Relaxed surfaces of K13Sc24S40 (Cm)

Miller indices refer to the conventional cell with roughly a = 13.0 Å, b = 7.5 Å, c = 33.9 Å, beta = 93.7°. A slab's termination, or an adsorbate's site, needn't be the most stable one. Unless it was free, the lattice is the bulk crystal's, which may come from another functional.

A (101) slab (26 K, 80 S and 48 Sc atoms), relaxed in r2SCAN+rVV10 with the first 61 atoms held:
154
Lattice="7.5461 0 0 0 37.2038 0 0 0 27.7308" pbc="T T F"
S 0 17.047 11.944
S 3.773 17.045 11.927
Sc 3.773 1.058 12.021
Sc 0 1.182 11.952
K 1.885 19.518 12.02
K 5.661 19.518 12.02
S 0 21.971 12.109
S 3.773 21.973 12.106
S 1.95 2.844 12.345
S 5.596 2.844 12.345
K 3.773 5.324 12.438
K 0 5.274 12.482
S 1.867 7.778 12.523
S 5.679 7.778 12.523
Sc 1.885 23.712 12.516
Sc 5.661 23.712 12.516
S 0 25.45 12.921
S 3.773 25.44 12.932
Sc 3.773 9.436 12.979
Sc 0 9.524 12.956
K 1.898 27.915 13.009
K 5.648 27.915 13.009
S 3.773 30.388 13.011
S 0 30.327 13.125
S 1.922 11.284 13.319
S 5.625 11.284 13.319
Sc 1.888 32.108 13.525
Sc 5.658 32.108 13.525
Sc 3.773 13.082 13.72
S 0 33.894 13.796
S 3.773 33.728 14.011
S 1.919 14.878 14.125
S 5.627 14.878 14.125
S 0 0.835 14.416
Sc 0 16.64 14.486
Sc 3.773 16.721 14.469
S 3.773 0.67 14.631
Sc 1.886 2.453 14.903
Sc 5.66 2.453 14.903
S 1.872 18.384 14.919
S 5.674 18.384 14.919
K 0 20.857 14.988
K 3.773 20.85 14.994
S 1.885 23.303 15.078
S 5.661 23.303 15.078
S 3.773 4.238 15.3
S 0 4.175 15.415
K 1.872 6.64 15.423
K 5.674 6.64 15.423
S 0 9.123 15.495
S 3.773 9.113 15.523
Sc 0 25.045 15.484
Sc 3.773 25.04 15.488
Sc 1.874 10.84 15.906
Sc 5.672 10.84 15.906
S 1.891 26.776 15.898
S 5.655 26.776 15.898
K 0 29.229 15.989
K 3.773 29.269 15.954
S 1.823 31.72 16.081
S 5.723 31.72 16.081
Sc 0 10.815 8.138
S 1.876 12.337 8.176
S 5.67 12.337 8.176
S 3.773 35.741 8.151
K 3.773 18.209 8.735
Sc 3.773 13.987 8.824
K 0 18.198 8.785
Sc 0 14.039 8.853
S 1.894 15.724 8.942
S 5.652 15.724 8.942
S 0 35.249 8.882
S 1.886 20.681 9.04
S 5.66 20.681 9.04
Sc 1.898 36.961 9.147
Sc 5.648 36.961 9.147
K 1.896 3.989 9.174
K 5.65 3.989 9.174
S 0 1.53 9.265
S 0 6.544 9.445
S 3.773 6.568 9.419
S 3.773 1.549 9.555
Sc 0 22.251 9.668
Sc 3.773 22.251 9.667
K 0 26.533 9.721
K 3.773 26.524 9.716
S 1.886 24.038 9.889
S 5.661 24.038 9.889
S 1.913 29.077 10.02
S 5.633 29.077 10.02
Sc 1.884 8.08 10.083
Sc 5.662 8.08 10.083
S 0 9.946 10.425
S 3.773 9.955 10.396
Sc 3.773 30.643 10.602
Sc 0 30.583 10.685
Sc 1.861 11.738 10.759
Sc 5.685 11.738 10.759
S 1.736 32.455 10.905
S 5.81 32.455 10.905
K 3.773 34.473 10.954
S 3.773 13.525 11.215
Sc 0 34.543 11.241
S 0 13.528 11.281
Sc 1.877 15.35 11.568
Sc 5.669 15.35 11.568
S 1.784 36.521 11.635
S 5.762 36.521 11.635
S 3.773 12.645 16.241
S 0 12.664 16.211
Sc 0 33.497 16.402
Sc 3.773 33.354 16.473
Sc 1.88 14.445 16.708
Sc 5.666 14.445 16.708
S 1.993 35.236 16.786
S 5.553 35.236 16.786
S 0 16.24 17.096
S 3.773 16.235 17.056
Sc 3.773 37.2 17.18
Sc 1.878 18.088 17.351
Sc 5.668 18.088 17.351
K 0 0.075 17.467
S 2.035 2.094 17.514
S 5.511 2.094 17.514
Sc 3.773 3.962 17.741
Sc 0 3.898 17.825
S 0 19.645 17.959
S 3.773 19.627 17.97
S 0 24.704 18.101
S 3.773 24.705 18.113
K 1.888 22.208 18.28
K 5.658 22.208 18.28
Sc 1.888 26.501 18.339
Sc 5.658 26.501 18.339
S 1.859 5.46 18.411
S 5.687 5.46 18.411
S 1.887 10.447 18.484
S 5.659 10.447 18.484
K 0 7.989 18.694
K 3.773 7.977 18.716
Sc 0 12.219 18.679
Sc 3.773 12.23 18.686
S 3.773 28.078 18.936
S 0 33.017 18.864
S 0 28.056 18.973
S 1.88 13.818 19.155
S 5.666 13.818 19.155
S 3.773 33.034 19.157
K 1.877 30.575 19.292
K 5.669 30.575 19.292
Sc 1.875 34.802 19.277
Sc 5.671 34.802 19.277
S 3.773 36.518 19.539
S 0 36.025 20.271

A (001) slab (13 K, 40 S and 24 Sc atoms), relaxed in r2SCAN+rVV10 with the first 57 atoms held:
77
Lattice="7.5218 0 0 -3.7366 6.528 0 0 0 49.5863" pbc="T T F"
S 5.628 1.098 12.686
S 1.953 1.213 12.867
S 3.702 4.231 12.867
S 0.11 4.298 12.924
K -0.001 0 14.571
Sc 1.892 3.264 14.577
S 3.674 2.231 16.215
S 0.082 2.299 16.273
S 1.831 5.315 16.273
S -1.844 5.43 16.455
Sc 5.598 1.115 17.643
Sc 1.882 1.088 17.736
Sc 3.776 4.354 17.736
Sc -0.021 4.373 17.781
S 7.446 0.044 19.096
S 3.797 0.053 19.134
S 5.626 3.206 19.134
S 1.885 3.268 19.198
K -1.883 5.453 21.319
K -0.01 2.173 21.353
K 3.759 2.182 21.369
K 1.894 5.457 21.353
S 1.873 1.09 23.572
S 5.635 1.094 23.581
S 0.002 4.36 23.567
S 3.77 4.361 23.572
Sc 3.751 0.005 24.988
Sc 7.513 0.005 24.989
Sc 1.883 3.27 24.983
Sc 5.644 3.271 24.988
S 0.001 2.182 26.408
S 3.759 2.182 26.409
S -1.869 5.445 26.411
S 1.892 5.443 26.408
K 1.877 1.09 28.614
K 5.643 1.089 28.612
K 0.012 4.354 28.604
K 3.772 4.357 28.614
S -0.001 0.001 30.839
S -1.855 3.273 30.834
S 1.878 3.273 30.834
S 0.023 6.512 30.834
Sc 0.008 2.159 32.249
Sc 3.77 2.175 32.168
Sc -1.874 5.448 32.249
Sc 1.915 5.448 32.249
S 1.918 1.106 33.71
S 5.617 1.104 33.711
S 3.778 4.314 33.71
S 0.017 4.351 33.711
Sc -1.865 3.263 35.184
Sc 1.894 3.263 35.184
Sc 0.027 6.525 35.184
S 0.013 2.213 36.662
S 3.773 2.174 36.657
S -1.825 5.419 36.662
S 1.871 5.417 36.662
K 0.021 4.357 8.039
K 1.854 1.044 8.071
S 1.918 3.268 9.932
S -1.857 3.321 10.006
S -0.001 6.486 10.016
S -3.674 6.467 10.061
Sc 3.823 2.163 11.347
Sc -0.007 2.167 11.393
Sc 1.915 5.449 11.397
Sc -1.832 5.4 11.485
Sc 1.861 1.069 38.151
Sc 5.683 1.087 38.15
Sc 0.002 4.339 38.238
Sc 3.799 4.377 38.151
S 0.017 0.002 39.525
S 3.765 0.013 39.533
S 1.911 3.25 39.534
S 5.646 3.252 39.532
K 3.771 2.167 41.612
K 1.923 5.442 41.591
